Relaxed structures: Fm-3m Al(100) on I-42d AgAlSe2(110)

12 cells of Al(100) on 2 of AgAlSe2(110), with [011] along [1-10]; the film is strained by +0.2% and −3.3% in the plane and +1.9% along its normal. The learned potential PET-MAD placed the film on the substrate, for up to three pairs of terminations. DFT then relaxed up to 6 Å on each side of the interface, with the rest of the substrate held and the rest of the film rigid, and the same atoms of each slab alone.

The interface (Ag18Al90Se36), relaxed in r2SCAN+rVV10:
144
Lattice="5.186 6.6733 0 -8.5871 6.6733 0 0 0 43.2" pbc="T T F"
Se 0.319 2.667 6.621
Se -1.382 9.34 6.621
Se -4.285 5.794 7.293
Se 2.602 5.794 7.293
Ag -0.283 0.434 7.731
Ag -1.983 7.108 7.731
Al 2.09 3.532 7.77
Al 0.389 10.205 7.77
Ag -0.524 3.204 9.032
Ag -2.224 9.877 9.032
Se -4.905 9.13 9.159
Se 1.981 9.13 9.159
Al -5.165 6.742 9.278
Al 1.721 6.742 9.278
Se -7.397 5.883 9.503
Se -0.511 5.883 9.503
Se -3.995 5.981 11.248
Se 2.891 5.981 11.248
Ag -4.302 3.347 11.406
Ag 2.584 3.347 11.406
Al -1.714 6.665 11.408
Al 5.172 6.665 11.408
Se 0.114 2.384 11.523
Se -1.586 9.058 11.523
Se -0.722 5.718 13.356
Se -2.422 12.391 13.356
Al -0.85 3.337 13.51
Ag -5.144 6.673 13.51
Ag 1.743 6.673 13.51
Al -2.551 10.01 13.51
Se -3.126 2.624 13.664
Se -4.826 9.297 13.664
Se 0.318 2.624 15.469
Se -1.383 9.297 15.469
Ag 0 0 15.623
Al -4.293 3.337 15.623
Al 2.593 3.337 15.623
Ag -1.7 6.673 15.623
Se -4.165 5.718 15.777
Se 2.722 5.718 15.777
Se -5.015 9.054 17.582
Se 1.871 9.054 17.582
Ag -0.85 3.337 17.736
Al -5.144 6.673 17.736
Al 1.743 6.673 17.736
Ag -2.551 10.01 17.736
Se -7.419 5.961 17.89
Se -0.533 5.961 17.89
Se -3.934 5.921 19.65
Se 2.928 5.942 19.67
Al 0.005 0.02 19.86
Se 0.174 2.407 19.945
Al -1.68 6.712 19.864
Ag -5.93 9.986 19.891
Ag -4.165 3.283 19.959
Se -1.497 9.098 19.951
Ag -5.351 6.796 21.645
Ag 1.631 6.638 21.829
Al -0.825 3.377 21.883
Se -0.831 5.77 21.911
Al -2.456 10.049 21.929
Se -2.554 12.454 21.917
Se -4.707 9.296 22.11
Se -3.01 2.524 22.194
Se 0.534 2.614 23.7
Se -1.24 9.159 23.765
Se -4.394 5.719 23.902
Al -5.765 10.077 24.103
Al -4.151 3.351 24.166
Se 2.534 5.804 24.202
Ag -1.859 6.306 24.454
Ag -8.303 6.671 24.493
Al -0.067 2.441 26.284
Al -2.141 4.13 26.397
Al -4.416 5.708 26.377
Al 3.473 6.863 26.404
Al 1.337 8.581 26.445
Al -0.951 10.069 26.391
Al 1.713 4.64 26.48
Al -0.383 6.327 26.526
Al -6.563 7.364 26.489
Al -4.758 9.513 26.458
Al -3.011 11.744 26.508
Al -2.608 7.882 26.563
Al -1.945 2.128 28.433
Al 1.875 2.64 28.43
Al -4.121 3.78 28.412
Al -0.253 4.319 28.435
Al 3.635 4.873 28.402
Al -6.284 5.418 28.432
Al 1.522 6.58 28.424
Al 0.161 0.436 28.472
Al -2.392 5.973 28.466
Al -4.563 7.632 28.451
Al -0.641 8.226 28.452
Al -2.822 9.86 28.48
Al -2.171 4.041 30.447
Al 1.695 4.61 30.406
Al -4.334 5.704 30.42
Al -0.444 6.267 30.45
Al 3.426 6.826 30.43
Al -6.479 7.372 30.442
Al -2.599 7.924 30.448
Al 1.284 8.493 30.442
Al -0.868 10.165 30.425
Al -0.034 2.373 30.454
Al -4.757 9.599 30.453
Al -3.019 11.821 30.454
Al 0.172 0.428 32.489
Al -1.975 2.096 32.489
Al 1.901 2.652 32.489
Al -4.122 3.765 32.489
Al -0.246 4.321 32.489
Al 3.629 4.877 32.489
Al -6.268 5.433 32.489
Al -2.393 5.989 32.489
Al 1.483 6.545 32.489
Al -4.54 7.657 32.489
Al -0.664 8.213 32.489
Al -2.811 9.882 32.489
Al -0.036 2.376 34.53
Al -2.183 4.044 34.53
Al 1.693 4.6 34.53
Al -4.329 5.712 34.53
Al -0.454 6.268 34.53
Al 3.422 6.824 34.53
Al -6.476 7.38 34.53
Al -2.601 7.937 34.53
Al 1.275 8.493 34.53
Al -4.747 9.605 34.53
Al -0.872 10.161 34.53
Al -3.019 11.829 34.53
Al 0.174 0.428 36.583
Al -1.973 2.096 36.583
Al 1.903 2.652 36.583
Al -4.119 3.764 36.583
Al -0.244 4.32 36.583
Al 3.631 4.877 36.583
Al -6.266 5.433 36.583
Al -2.391 5.989 36.583
Al 1.485 6.545 36.583
Al -4.537 7.657 36.583
Al -0.662 8.213 36.583
Al -2.809 9.882 36.583

The strained slab of Fm-3m Al(100) alone (Al72), relaxed in r2SCAN+rVV10:
72
Lattice="5.186 6.6733 0 -8.5871 6.6733 0 0 0 24" pbc="T T F"
Al -0.047 2.39 6.982
Al -2.195 4.058 6.982
Al 1.681 4.615 6.982
Al -4.341 5.727 6.982
Al -0.466 6.282 6.982
Al 3.41 6.839 6.982
Al -6.488 7.394 6.982
Al -2.612 7.951 6.982
Al 1.262 8.507 6.982
Al -4.76 9.619 6.982
Al -0.884 10.176 6.982
Al -3.031 11.843 6.982
Al 0.161 0.443 8.998
Al -1.986 2.112 8.998
Al 1.89 2.668 8.998
Al -4.132 3.78 8.998
Al -0.257 4.336 8.998
Al 3.618 4.892 8.998
Al -6.279 5.448 8.998
Al -2.404 6.004 8.998
Al 1.472 6.561 8.998
Al -4.551 7.673 8.998
Al -0.675 8.229 8.998
Al -2.822 9.897 8.998
Al -0.048 2.39 10.981
Al -2.195 4.058 10.981
Al 1.68 4.614 10.981
Al -4.342 5.726 10.981
Al -0.466 6.282 10.981
Al 3.409 6.838 10.981
Al -6.489 7.395 10.981
Al -2.613 7.951 10.981
Al 1.262 8.507 10.981
Al -4.76 9.619 10.981
Al -0.885 10.175 10.981
Al -3.031 11.844 10.981
Al 0.16 0.443 13.019
Al -1.987 2.111 13.019
Al 1.889 2.667 13.019
Al -4.133 3.78 13.019
Al -0.258 4.336 13.019
Al 3.617 4.892 13.019
Al -6.28 5.448 13.019
Al -2.405 6.004 13.019
Al 1.471 6.56 13.019
Al -4.551 7.672 13.019
Al -0.676 8.229 13.019
Al -2.823 9.897 13.019
Al -0.048 2.391 15.06
Al -2.195 4.059 15.06
Al 1.681 4.615 15.06
Al -4.341 5.727 15.06
Al -0.466 6.283 15.06
Al 3.41 6.839 15.06
Al -6.488 7.396 15.06
Al -2.613 7.952 15.06
Al 1.263 8.508 15.06
Al -4.759 9.62 15.06
Al -0.884 10.176 15.06
Al -3.031 11.844 15.06
Al 0.162 0.443 17.113
Al -1.985 2.111 17.113
Al 1.891 2.667 17.113
Al -4.131 3.779 17.113
Al -0.256 4.335 17.113
Al 3.619 4.891 17.113
Al -6.278 5.448 17.113
Al -2.403 6.004 17.113
Al 1.473 6.56 17.113
Al -4.549 7.672 17.113
Al -0.674 8.228 17.113
Al -2.821 9.896 17.113
